Relaxed structures from a DFT study of these cases:
- tricarbonyl(trimethylenemethane)ruthenium adsorbed on a full inhibitor layer of butylphosphonic acid (bound by BuPO3H2 + OH* → PC4H10O3* + H2O; 3.4 per nm²) on amorphous TiO2 with 4.1 OH per nm²
- the reaction [C4H11O3P]* + Ru(tmm)(CO)3 → [C4H11O3P]Ru(tmm)(CO)2* + CO (Ru(tmm)(CO)3 = tricarbonyl(trimethylenemethane)ruthenium) at a full inhibitor layer of butylphosphonic acid (bound by BuPO3H2 + OH* → PC4H10O3* + H2O; 3.4 per nm²) on amorphous TiO2 with 4.1 OH per nm²
- the reaction Ru(tmm)(CO)3 → Ru(tmm)(CO)2* + CO (Ru(tmm)(CO)3 = tricarbonyl(trimethylenemethane)ruthenium) at a full inhibitor layer of butylphosphonic acid (bound by BuPO3H2 + OH* → PC4H10O3* + H2O; 3.4 per nm²) on amorphous TiO2 with 4.1 OH per nm²
- the reaction O-H* + Ru(tmm)(CO)3 → O-Ru(CO)3(tmm·H)* (Ru(tmm)(CO)3 = tricarbonyl(trimethylenemethane)ruthenium) at a full inhibitor layer of butylphosphonic acid (bound by BuPO3H2 + OH* → PC4H10O3* + H2O; 3.4 per nm²) on amorphous TiO2 with 4.1 OH per nm²
- tricarbonyl(trimethylenemethane)ruthenium adsorbed on a full inhibitor layer of butylphosphonic acid (bound by BuPO3H2 + OH* → PC4H10O3* + H2O; 3.4 per nm²), less one molecule per cell, on amorphous TiO2 with 4.1 OH per nm²
- the reaction [C4H10O3P]* + Ru(tmm)(CO)3 → [C4H10O3P]Ru(tmm)(CO)2* + CO (Ru(tmm)(CO)3 = tricarbonyl(trimethylenemethane)ruthenium) at a full inhibitor layer of butylphosphonic acid (bound by BuPO3H2 + OH* → PC4H10O3* + H2O; 3.4 per nm²), less one molecule per cell, on amorphous TiO2 with 4.1 OH per nm²
- the reaction O-H* + Ru(tmm)(CO)3 → O-Ru(CO)3(tmm·H)* (Ru(tmm)(CO)3 = tricarbonyl(trimethylenemethane)ruthenium) at a full inhibitor layer of butylphosphonic acid (bound by BuPO3H2 + OH* → PC4H10O3* + H2O; 3.4 per nm²), less one molecule per cell, on amorphous TiO2 with 4.1 OH per nm²
- the reaction Ru(tmm)(CO)3 → Ru(tmm)(CO)2* + CO (Ru(tmm)(CO)3 = tricarbonyl(trimethylenemethane)ruthenium) at a full inhibitor layer of butylphosphonic acid (bound by BuPO3H2 + OH* → PC4H10O3* + H2O; 3.4 per nm²), less one molecule per cell, on amorphous TiO2 with 4.1 OH per nm²

They can include metastable forms and reference structures, such as a clean host or a free molecule. Learned potentials proposed many of the starting structures, and made any amorphous part.

A slab (C23H48O86P4RuTi36), relaxed in r2SCAN+rVV10 with the first 47 atoms held:
198
Lattice="13 0 0 -6.5 11.2583 0 0 0 32.5" pbc="T T F"
O 7.145 3.862 6
O -3.152 5.491 6.403
O 4.19 3.112 6.476
O 3.922 0.177 6.751
Ti 8.773 4.061 6.781
O -2.293 8.465 6.923
O 9.6 2.466 7.042
Ti 5.65 3.967 7.07
Ti -2.344 6.75 7.476
Ti 3.905 1.723 7.724
O 5.365 5.664 7.66
Ti -2.189 10.043 7.885
O -0.652 6.258 7.987
Ti 9.406 1.253 8.396
O 8.118 4.448 8.43
O 4.618 8.38 8.356
O 4.009 11.092 8.418
O 5.609 2.754 8.466
O 7.615 0.843 8.588
O 2.293 1.978 8.579
O -0.467 9.516 8.633
O -3.709 9.711 8.83
Ti 5.281 6.845 9.042
O 4.681 0.531 9.054
O -3.212 6.684 9.059
O 7.301 7.459 9.077
O 1.489 4.777 9.332
O 6.505 10.214 9.358
Ti 4.756 9.804 9.48
Ti 6.247 1.338 9.596
Ti 8.244 5.801 9.605
Ti 0.101 5.889 9.558
Ti -5.105 9.102 9.731
O 9.809 2.031 9.945
O 3.756 6.204 9.909
Ti 1.299 1.832 10.098
Ti 0.307 9.35 10.187
O 2.165 9.78 10.227
O -0.526 1.768 10.281
O 6.402 5.481 10.282
O 0.693 7.411 10.531
Ti 2.87 4.807 10.566
O -1.097 5.112 10.661
O 4.293 3.589 10.766
O 5.373 8.192 10.752
O -0.17 11.157 10.923
O 1.778 0.325 10.963
O 6.781 2.567 11.094
O 8.878 5.01 11.144
Ti 10.989 1.418 11.196
O 1.817 3.088 11.333
O -1.358 8.972 11.341
O 4.383 10.727 11.26
Ti 5.809 4.257 11.44
O -4.463 8.8 11.442
Ti -2.466 4.948 11.808
Ti 2.683 10.114 11.941
O 10.671 3.059 12.141
O 1.99 5.53 12.105
O 8.798 0.704 12.173
O 4.713 5.609 12.325
Ti 1.532 7.311 12.272
Ti -2.901 8.593 12.272
O -2.533 6.78 12.445
Ti 5.107 7.538 12.394
O 3.144 8.165 12.351
O 0.951 9.325 12.413
Ti 7.464 1.796 12.676
Ti -0.717 10.347 12.72
Ti 2.179 0.096 12.752
O -2.68 10.529 12.817
O 6.847 7.062 12.955
O 11.917 1.202 13.091
Ti 1.908 3.409 13.201
O 6.288 3.912 13.362
O 5.514 9.079 13.432
O 6.286 0.709 13.493
O 2.248 1.67 13.581
O -2.152 4.812 13.741
O 0.383 6.846 13.736
O -5.529 10.423 13.709
Ti -1.436 3.03 13.828
O 0.279 3.704 13.857
H 0.26 5.892 13.89
O -3.773 8.23 14.008
Ti 7.322 8.444 13.997
Ti 5.347 10.87 14.028
O 8.322 2.581 14.149
O 3.242 4.099 14.244
Ti 4.776 5.008 14.152
O -0.894 9.243 14.216
O 3.548 10.613 14.161
Ti -2.996 6.461 14.329
O 4.458 6.802 14.478
O 8.522 5.551 14.943
H 7.19 0.307 15.042
Ti 7.426 4.161 15.068
O 1.6 8.692 15.202
O 10.727 2.546 15.32
Ti -0.198 8.017 15.354
O -1.797 7.014 15.465
O 7.947 0.3 15.659
O 5.865 4.888 15.688
O 6.779 7.995 15.664
O 12.334 0.098 15.761
Ti 9.072 1.882 15.8
Ti 2.684 9.905 15.828
Ti 5.1 7.439 16.095
H 2.928 1.293 16.244
O 4.218 8.964 16.238
O 8.124 3.18 16.542
O 0.538 6.248 16.463
H -2.346 4.953 16.669
H 2.232 6.236 16.717
O 0.339 3.769 16.776
O 10.125 0.477 16.868
H 3.237 3.679 16.925
O 3.22 6.215 16.858
P 11.682 0.502 17.134
H -0.184 2.916 17.127
O -0.36 8.833 17.096
C 3.112 0.986 17.277
P -0.066 5.143 17.328
H -2.941 11.248 17.257
H 4.992 2.027 17.511
H 8.632 6.19 17.484
C -1.834 5.136 17.614
O -0.848 1.822 17.661
O 1.96 9.7 17.659
H 2.138 0.914 17.769
H -2.137 7.266 17.811
H 5.858 9.57 17.845
O 5.214 6.865 17.942
C 4.005 1.993 17.992
C 3.403 3.393 17.968
H -1.974 4.225 18.209
P 0.633 9.208 18.21
H 5.335 4.306 18.289
P 3.894 6.143 18.32
C -2.404 6.352 18.345
C 5.652 10.514 18.345
H 2.419 3.381 18.44
H 6.195 0.062 18.519
C 9.078 6.287 18.479
H -4.234 8.425 18.597
C 4.308 4.424 18.65
H 6.605 10.883 18.74
O 0.579 5.248 18.771
H 4.177 1.68 19.028
H 8.793 5.382 19.03
H 0.577 6.169 19.099
O 0.899 7.98 19.147
H 3.715 9.924 19.056
H 7.43 7.473 19.243
C 8.516 7.524 19.166
H 1.879 7.613 19.208
C -0.12 10.482 19.2
H -1.954 6.426 19.339
O 3.067 6.802 19.371
H -1.096 10.12 19.54
C 4.642 10.319 19.473
H 4.321 4.29 19.736
O 9.704 2.635 19.794
H 10.889 0.03 19.92
H 0.362 2.114 19.95
H 1.772 11.129 20.012
H 5.342 8.392 20.091
H -4.073 7.64 20.173
H 6.709 1.726 20.401
C 0.762 10.91 20.374
C 5.149 9.366 20.55
C 10.466 2.898 20.608
H 1.24 3.577 20.637
C 0.588 2.732 20.812
H 6.111 9.718 20.94
C 6.719 0.88 21.097
H 0.855 10.077 21.078
H 3.209 8.787 21.305
H 5.677 0.704 21.387
H 12.261 0.522 21.492
O -0.947 6.302 21.621
C -1.11 5.173 21.728
C 4.144 9.209 21.682
Ru -1.252 3.285 21.977
H 8.596 1.373 22.059
C 0.505 2.177 22.126
H 3.914 10.173 22.145
C -0.518 1.195 22.309
C 7.547 1.225 22.326
H 4.517 8.541 22.46
H 7.194 2.137 22.81
H 7.509 0.419 23.063
H 1.296 3.963 23.073
C 0.625 3.122 23.194
H 12.292 0.813 23.305
C 10.5 3.328 23.427
H 0.458 2.784 24.209
O 9.779 3.329 24.315

A slab (C23H48O86P4RuTi36), relaxed in r2SCAN+rVV10 with the first 47 atoms held:
198
Lattice="13 0 0 -6.5 11.2583 0 0 0 32.5" pbc="T T F"
O 7.145 3.862 6
O -3.152 5.491 6.403
O 4.19 3.112 6.476
O 3.922 0.177 6.751
Ti 8.773 4.061 6.781
O -2.293 8.465 6.923
O 9.6 2.466 7.042
Ti 5.65 3.967 7.07
Ti -2.344 6.75 7.476
Ti 3.905 1.723 7.724
O 5.365 5.664 7.66
Ti -2.189 10.043 7.885
O -0.652 6.258 7.987
Ti 9.406 1.253 8.396
O 8.118 4.448 8.43
O 4.618 8.38 8.356
O 4.009 11.092 8.418
O 5.609 2.754 8.466
O 7.615 0.843 8.588
O 2.293 1.978 8.579
O -0.467 9.516 8.633
O -3.709 9.711 8.83
Ti 5.281 6.845 9.042
O 4.681 0.531 9.054
O -3.212 6.684 9.059
O 7.301 7.459 9.077
O 1.489 4.777 9.332
O 6.505 10.214 9.358
Ti 4.756 9.804 9.48
Ti 6.247 1.338 9.596
Ti 8.244 5.801 9.605
Ti 0.101 5.889 9.558
Ti -5.105 9.102 9.731
O 9.809 2.031 9.945
O 3.756 6.204 9.909
Ti 1.299 1.832 10.098
Ti 0.307 9.35 10.187
O 2.165 9.78 10.227
O -0.526 1.768 10.281
O 6.402 5.481 10.282
O 0.693 7.411 10.531
Ti 2.87 4.807 10.566
O -1.097 5.112 10.661
O 4.293 3.589 10.766
O 5.373 8.192 10.752
O -0.17 11.157 10.923
O 1.778 0.325 10.963
O 6.78 2.568 11.101
O 8.877 5.014 11.147
Ti 10.989 1.418 11.197
O 1.822 3.088 11.327
O -1.369 8.976 11.33
O 4.381 10.728 11.258
Ti 5.806 4.259 11.44
O -4.455 8.803 11.443
Ti -2.466 4.95 11.808
Ti 2.684 10.108 11.941
O 10.67 3.058 12.141
O 1.985 5.531 12.099
O 8.799 0.7 12.182
O 4.705 5.617 12.314
Ti 1.527 7.309 12.279
O 3.139 8.165 12.347
Ti -2.898 8.595 12.284
Ti 5.109 7.545 12.398
O 0.945 9.325 12.41
O -2.529 6.781 12.452
Ti 7.464 1.79 12.677
Ti -0.724 10.35 12.707
Ti 2.17 0.09 12.755
O -2.685 10.536 12.817
O 6.847 7.061 12.968
O 11.914 1.201 13.097
Ti 1.903 3.406 13.192
O 6.264 3.928 13.373
O 5.521 9.086 13.429
O 6.282 0.702 13.496
O 2.236 1.666 13.58
O -2.164 4.808 13.739
O -5.527 10.419 13.731
Ti -1.446 3.033 13.832
O 0.271 3.705 13.833
O 0.407 6.83 13.764
H 0.254 5.877 13.893
O -3.782 8.222 14.022
Ti 7.314 8.436 14.022
Ti 5.351 10.872 14.037
O 8.303 2.599 14.143
Ti 4.759 5.026 14.139
O 3.237 4.098 14.228
O -0.93 9.204 14.174
O 3.552 10.598 14.165
Ti -2.996 6.458 14.336
O 4.451 6.832 14.445
H 7.184 0.314 15.013
O 8.525 5.551 14.965
Ti 7.407 4.181 15.07
O 1.579 8.708 15.185
O 10.7 2.547 15.314
Ti -0.215 8.032 15.353
O -1.783 6.981 15.471
O 7.938 0.307 15.635
O 5.855 4.959 15.679
O 6.745 7.98 15.686
O 12.314 0.085 15.777
Ti 9.046 1.892 15.799
Ti 2.677 9.904 15.82
Ti 5.072 7.396 16.096
H 2.552 1.089 16.219
O 4.177 8.914 16.258
O 8.077 3.183 16.538
H 2.187 6.191 16.566
O 0.53 6.344 16.593
O 0.16 3.89 16.679
O 3.176 6.055 16.675
H -2.409 5.008 16.845
O 10.102 0.487 16.859
H 2.933 3.509 16.854
O -0.421 8.953 17.029
P 11.657 0.522 17.142
H -0.277 3.028 17.067
C 2.826 0.808 17.239
H -3.245 11.062 17.207
H 4.726 1.832 17.253
P -0.121 5.224 17.413
O -0.863 1.842 17.65
O 1.915 9.727 17.638
H 8.559 6.136 17.706
H 1.902 0.768 17.823
C 3.797 1.816 17.839
C -1.875 5.269 17.76
H -2.263 7.388 17.758
C 3.218 3.225 17.871
H 5.19 4.121 17.929
H 5.77 9.581 17.869
O 5.045 6.784 17.964
P 3.761 5.953 18.169
P 0.539 9.356 18.163
H 6.222 0.272 18.302
C 4.224 4.241 18.428
H -1.994 4.406 18.428
C -2.445 6.529 18.406
C 5.585 10.531 18.366
H 2.299 3.232 18.462
H -4.407 8.509 18.485
C 9.053 6.401 18.648
H 6.542 10.87 18.779
H 4.079 1.515 18.854
O 0.499 5.182 18.852
H 1.373 5.642 18.998
H 3.599 10.058 19.03
C -0.204 10.717 19.032
O 2.752 6.458 19.159
H 1.528 7.678 19.157
C 8.447 7.687 19.192
O 0.695 8.213 19.221
H 8.861 5.569 19.336
H -1.927 6.73 19.346
H -1.227 10.429 19.294
H 7.373 7.58 19.356
H 4.386 4.099 19.501
C 4.546 10.366 19.474
O 9.63 2.564 19.75
H 8.138 0.053 19.988
H 10.859 0.075 19.955
H 0.316 2.113 20.025
H 5.108 8.373 20.021
H -4.09 7.972 20.14
H 6.642 1.989 20.18
C 0.591 11.149 20.264
C 4.96 9.336 20.518
C 10.364 2.807 20.597
H 1.112 3.603 20.755
C 6.538 1.164 20.894
C 0.489 2.73 20.9
H 5.929 9.607 20.954
H 0.583 10.338 20.998
H 5.465 1.044 21.078
H 2.959 8.859 21.191
H 12.241 0.459 21.524
C 3.909 9.197 21.612
O -1.281 6.236 21.71
C -1.357 5.098 21.79
H 8.329 1.574 22.04
Ru -1.407 3.198 22.01
H 3.729 10.154 22.11
C 7.25 1.504 22.195
C 0.389 2.162 22.206
C -0.595 1.136 22.351
H 4.211 8.474 22.371
H 6.91 2.454 22.609
H 7.079 0.731 22.948
H 1.073 3.973 23.186
H 12.201 0.741 23.339
C 0.435 3.103 23.282
C 10.312 3.19 23.428
H 0.254 2.752 24.29
O 9.572 3.16 24.3

A slab (C16H42O83P4Ti36), relaxed in r2SCAN+rVV10 with the first 47 atoms held:
181
Lattice="13 0 0 -6.5 11.2583 0 0 0 30" pbc="T T F"
O 7.145 3.862 6
O -3.152 5.491 6.403
O 4.19 3.112 6.476
O 3.922 0.177 6.751
Ti 8.773 4.061 6.781
O -2.293 8.465 6.923
O 9.6 2.466 7.042
Ti 5.65 3.967 7.07
Ti -2.344 6.75 7.475
Ti 3.905 1.723 7.724
O 5.365 5.664 7.66
Ti -2.189 10.043 7.885
O -0.652 6.258 7.987
Ti 9.406 1.253 8.396
O 8.118 4.448 8.43
O 4.618 8.38 8.356
O 4.009 11.092 8.418
O 5.609 2.754 8.466
O 7.615 0.843 8.588
O 2.293 1.978 8.579
O -0.467 9.516 8.633
O -3.709 9.711 8.83
Ti 5.281 6.845 9.042
O 4.681 0.531 9.054
O -3.212 6.684 9.059
O 7.301 7.459 9.077
O 1.489 4.777 9.332
O 6.505 10.214 9.357
Ti 4.756 9.804 9.48
Ti 6.247 1.338 9.596
Ti 8.244 5.801 9.605
Ti 0.101 5.889 9.558
Ti -5.105 9.102 9.731
O 9.809 2.031 9.945
O 3.756 6.204 9.909
Ti 1.299 1.832 10.098
Ti 0.307 9.35 10.187
O 2.165 9.78 10.227
O -0.526 1.768 10.281
O 6.402 5.481 10.282
O 0.693 7.411 10.531
Ti 2.87 4.807 10.566
O -1.097 5.112 10.661
O 4.293 3.589 10.766
O 5.373 8.192 10.752
O -0.17 11.157 10.923
O 1.778 0.325 10.963
O 6.779 2.57 11.1
O 8.878 5.016 11.147
Ti 10.989 1.418 11.197
O 1.82 3.088 11.327
O -1.368 8.975 11.333
O 4.382 10.729 11.256
Ti 5.805 4.261 11.441
O -4.462 8.803 11.445
Ti -2.464 4.949 11.808
Ti 2.686 10.106 11.941
O 10.67 3.058 12.143
O 1.983 5.529 12.102
O 8.798 0.699 12.176
O 4.702 5.616 12.313
Ti 1.525 7.309 12.282
O 3.139 8.163 12.346
Ti -2.903 8.592 12.279
Ti 5.109 7.545 12.397
O 0.947 9.324 12.41
O -2.526 6.781 12.452
Ti 7.46 1.784 12.67
Ti -0.722 10.344 12.713
Ti 2.173 0.088 12.754
O -2.684 10.527 12.82
O 6.847 7.058 12.964
O 11.919 1.2 13.095
Ti 1.908 3.406 13.193
O 6.262 3.932 13.375
O 5.527 9.086 13.425
O 6.277 0.702 13.493
O 2.249 1.666 13.573
O -2.143 4.814 13.738
O -5.524 10.421 13.733
Ti -1.44 3.034 13.832
O 0.281 3.694 13.845
O 0.408 6.831 13.773
H 0.253 5.879 13.901
O -3.776 8.22 14.019
Ti 7.318 8.434 14.015
Ti 5.356 10.872 14.035
O 8.297 2.597 14.136
Ti 4.759 5.029 14.139
O 3.553 10.602 14.149
O 3.239 4.1 14.234
O -0.911 9.216 14.194
Ti -2.983 6.459 14.339
O 4.452 6.833 14.441
O 8.536 5.542 14.95
H 7.18 0.3 15.014
Ti 7.406 4.184 15.065
O 1.594 8.698 15.182
O 10.69 2.557 15.306
Ti -0.204 8.034 15.369
O -1.78 6.992 15.483
O 7.936 0.295 15.634
O 5.861 4.972 15.68
O 6.759 7.971 15.678
O 12.314 0.094 15.775
Ti 9.04 1.891 15.784
Ti 2.691 9.9 15.803
Ti 5.081 7.397 16.09
H 2.607 1.159 16.165
O 4.205 8.926 16.223
O 8.071 3.179 16.535
H 2.19 6.22 16.577
O 0.533 6.358 16.626
O 0.177 3.905 16.702
O 3.18 6.092 16.684
O 10.098 0.502 16.847
H 2.925 3.563 16.87
H -2.39 5.04 16.86
O -0.383 8.963 17.045
P 11.654 0.544 17.134
H -0.272 3.037 17.075
H -3.138 11.122 17.1
C 2.899 0.852 17.172
H 4.768 1.928 17.206
P -0.109 5.231 17.445
H 8.66 6.365 17.484
O -0.874 1.869 17.631
O 1.973 9.705 17.634
H 1.984 0.757 17.762
C 3.844 1.869 17.797
C -1.865 5.28 17.786
C 3.232 3.262 17.875
H 5.194 4.174 17.942
H -2.101 7.422 17.864
H 5.611 9.587 17.906
O 5.045 6.824 17.973
H 6.184 0.273 18.115
P 3.759 5.996 18.182
P 0.583 9.397 18.162
C 4.227 4.284 18.44
H -2.005 4.413 18.443
C -2.419 6.548 18.434
H -4.217 8.679 18.41
C 5.565 10.568 18.372
H 2.322 3.235 18.481
C 9.056 6.534 18.493
H 6.577 10.825 18.7
H 4.142 1.545 18.8
O 0.508 5.189 18.885
C -0.134 10.828 18.935
H 1.379 5.654 19.034
C -4.514 7.835 19.04
H 8.715 5.686 19.099
H 7.395 7.808 19.067
O 2.748 6.503 19.168
H 1.521 7.737 19.213
H 3.597 10.319 19.177
O 0.71 8.305 19.277
H -1.113 10.546 19.336
H -2 6.658 19.439
H 4.389 4.141 19.512
H 8.26 0.364 19.585
C 4.595 10.551 19.552
H 6.612 2.218 19.66
C 7.261 0.201 20.002
H 11.044 0.287 20.01
H -4.155 8.031 20.054
H 5.069 8.54 20.126
C 6.711 1.53 20.508
C 4.98 9.52 20.605
H 0.882 10.763 20.839
H 5.699 1.378 20.904
H 5.969 9.759 21.012
H 8.61 2.316 21.191
H 2.986 9.109 21.34
C 7.602 2.147 21.577
C 3.95 9.452 21.724
H 7.212 3.105 21.921
H 3.796 10.436 22.176
H 7.687 1.489 22.445
H 4.256 8.765 22.515

A slab (C16H42O83P4Ti36), relaxed in r2SCAN+rVV10 with the first 47 atoms held:
181
Lattice="13 0 0 -6.5 11.2583 0 0 0 30" pbc="T T F"
O 7.145 3.862 6
O -3.152 5.491 6.403
O 4.19 3.112 6.476
O 3.922 0.177 6.751
Ti 8.773 4.061 6.781
O -2.293 8.465 6.923
O 9.6 2.466 7.042
Ti 5.65 3.967 7.07
Ti -2.344 6.75 7.475
Ti 3.905 1.723 7.724
O 5.365 5.664 7.66
Ti -2.189 10.043 7.885
O -0.652 6.258 7.987
Ti 9.406 1.253 8.396
O 8.118 4.448 8.43
O 4.618 8.38 8.356
O 4.009 11.092 8.418
O 5.609 2.754 8.466
O 7.615 0.843 8.588
O 2.293 1.978 8.579
O -0.467 9.516 8.633
O -3.709 9.711 8.83
Ti 5.281 6.845 9.042
O 4.681 0.531 9.054
O -3.212 6.684 9.059
O 7.301 7.459 9.077
O 1.489 4.777 9.332
O 6.505 10.214 9.357
Ti 4.756 9.804 9.48
Ti 6.247 1.338 9.596
Ti 8.244 5.801 9.605
Ti 0.101 5.889 9.558
Ti -5.105 9.102 9.731
O 9.809 2.031 9.945
O 3.756 6.204 9.909
Ti 1.299 1.832 10.098
Ti 0.307 9.35 10.187
O 2.165 9.78 10.227
O -0.526 1.768 10.281
O 6.402 5.481 10.282
O 0.693 7.411 10.531
Ti 2.87 4.807 10.566
O -1.097 5.112 10.661
O 4.293 3.589 10.766
O 5.373 8.192 10.752
O -0.17 11.157 10.923
O 1.778 0.325 10.963
O 6.779 2.571 11.099
O 8.876 5.022 11.15
Ti 10.989 1.417 11.195
O 1.82 3.086 11.332
O -1.365 8.977 11.335
O 4.384 10.724 11.261
Ti 5.804 4.263 11.443
O -4.457 8.797 11.444
Ti -2.466 4.953 11.808
Ti 2.684 10.107 11.941
O 10.672 3.061 12.131
O 1.984 5.531 12.097
O 8.802 0.7 12.171
O 4.701 5.618 12.319
Ti 1.527 7.306 12.28
O 3.139 8.162 12.345
Ti -2.899 8.591 12.283
Ti 5.105 7.543 12.394
O 0.948 9.323 12.415
O -2.515 6.784 12.456
Ti 7.464 1.785 12.666
Ti -0.721 10.338 12.717
Ti 2.175 0.088 12.753
O -2.681 10.528 12.823
O 6.842 7.058 12.965
O 11.916 1.201 13.087
Ti 1.907 3.398 13.201
O 6.262 3.933 13.372
O 5.515 9.079 13.43
O 6.283 0.698 13.492
O 2.237 1.66 13.584
O -2.155 4.809 13.734
O -5.528 10.413 13.714
Ti -1.435 3.031 13.816
O 0.277 3.709 13.848
O 0.422 6.822 13.778
H 0.28 5.866 13.906
O -3.773 8.218 14.024
Ti 7.319 8.437 14.009
Ti 5.34 10.867 14.022
O 8.306 2.608 14.122
Ti 4.759 5.03 14.148
O 3.242 4.097 14.227
O -0.918 9.192 14.188
O 3.542 10.601 14.157
Ti -2.975 6.457 14.343
O 4.434 6.83 14.458
O 8.53 5.561 14.941
H 7.184 0.335 14.984
Ti 7.413 4.19 15.055
O 1.578 8.716 15.212
O 10.708 2.559 15.298
Ti -0.205 8.013 15.365
O -1.767 6.955 15.503
O 7.934 0.329 15.612
O 5.869 4.96 15.681
O 6.748 8.002 15.676
O 12.308 0.076 15.757
Ti 9.054 1.903 15.773
Ti 2.662 9.931 15.83
Ti 5.071 7.433 16.088
O 4.161 8.941 16.258
O 8.093 3.194 16.523
H 2.246 6.173 16.637
O 0.608 6.31 16.626
O 0.421 3.83 16.746
O 10.102 0.508 16.842
H -2.212 4.901 16.796
O 3.236 6.026 16.758
P 11.661 0.541 17.118
H -0.088 2.987 17.072
O -0.411 8.901 17.051
P 0.036 5.154 17.453
H 8.755 6.069 17.472
O -0.859 1.869 17.592
H 4.847 4.042 17.743
O 1.874 9.821 17.654
C -1.724 5.1 17.752
H -2.073 7.222 17.941
H 5.727 9.602 17.894
O 5.097 6.907 17.97
P 3.832 6.069 18.249
P 0.521 9.377 18.181
H 6.015 0.233 18.306
H -1.849 4.186 18.347
C 5.596 10.576 18.359
C 9.128 6.19 18.495
C -2.35 6.301 18.458
H -4.292 8.308 18.553
C 4.395 4.427 18.663
H -2.305 9.79 18.701
H 6.578 10.909 18.712
H 6.734 2.991 18.894
H 3.534 3.798 18.905
O 0.639 5.16 18.902
H 8.84 5.277 19.029
C -0.367 10.672 19.024
H 1.457 5.698 19.07
H 7.383 7.312 19.143
C 8.47 7.407 19.126
H 3.646 10.143 19.146
O 2.823 6.623 19.211
H 1.584 7.754 19.193
O 0.732 8.264 19.259
H 3.811 0.852 19.506
H -1.95 6.376 19.474
C -1.728 10.19 19.54
C 4.612 10.484 19.524
H 6.139 5.263 19.627
C 5.436 4.44 19.791
H 0.265 11.038 19.838
C 6.219 3.133 19.851
H -4.466 10.371 19.922
H 10.951 0.219 19.958
H 5.52 2.3 19.958
H 5.339 8.561 20.136
C 3.97 0.035 20.219
H -4.184 7.564 20.151
H -1.579 9.36 20.237
C 5.101 9.523 20.603
H 4.943 4.632 20.749
C -3.874 10.798 20.733
H 7.948 3.926 20.893
H 4.553 0.455 21.047
H 7.793 2.174 21.003
C 7.229 3.109 20.989
H 6.035 9.901 21.033
H 2.047 0.348 21.182
H 3.155 8.867 21.284
H -3.746 10.018 21.487
C 4.061 9.317 21.696
H 6.735 3.215 21.958
H 3.783 10.267 22.16
H 4.431 8.657 22.483
